Relaxed crystal structures

Mn7Ga (Im-3m), relaxed in r2SCAN:
{"group": "Im-3m", "cell": {"a": 6.185}, "sites": [["Mn", "6b", 0, 0.5, 0.5], ["Mn", "8c", 0.25, 0.25, 0.25], ["Ga", "2a", 0, 0, 0]]}

VMn3 (Fm-3m), relaxed in r2SCAN:
{"group": "Fm-3m", "cell": {"a": 6.097}, "sites": [["V", "4a", 0, 0, 0], ["Mn", "4b", 0.5, 0.5, 0.5], ["Mn", "8c", 0.25, 0.25, 0.25]]}

CrMn (Fd-3m), relaxed in r2SCAN:
{"group": "Fd-3m", "origin": 1, "cell": {"a": 6.095}, "sites": [["Mn", "8a", 0, 0, 0], ["Cr", "8b", 0.5, 0.5, 0.5]]}

CrMn (P4/mmm), relaxed in r2SCAN:
{"group": "P4/mmm", "cell": {"a": 2.968, "c": 9.598}, "sites": [["Cr", "1a", 0, 0, 0], ["Cr", "2h", 0.5, 0.5, 0.1579], ["Mn", "2g", 0, 0, 0.3197], ["Mn", "1d", 0.5, 0.5, 0.5]]}

Fe2MnAl (Fm-3m), relaxed in r2SCAN:
{"group": "Fm-3m", "cell": {"a": 5.837}, "sites": [["Al", "4a", 0, 0, 0], ["Mn", "4b", 0.5, 0.5, 0.5], ["Fe", "8c", 0.25, 0.25, 0.25]]}

Cr5Mn2Fe (P4/mmm), relaxed in r2SCAN:
{"group": "P4/mmm", "cell": {"a": 2.958, "c": 11.863}, "sites": [["Cr", "1a", 0, 0, 0], ["Cr", "2h", 0.5, 0.5, 0.1252], ["Cr", "2g", 0, 0, 0.25], ["Mn", "2h", 0.5, 0.5, 0.3745], ["Fe", "1b", 0, 0, 0.5]]}

CrMn (P4/nmm), relaxed in r2SCAN:
{"group": "P4/nmm", "origin": 2, "cell": {"a": 2.995, "c": 6.303}, "sites": [["Cr", "2c", 0.25, 0.25, 0.1216], ["Mn", "2c", 0.25, 0.25, 0.6301]]}
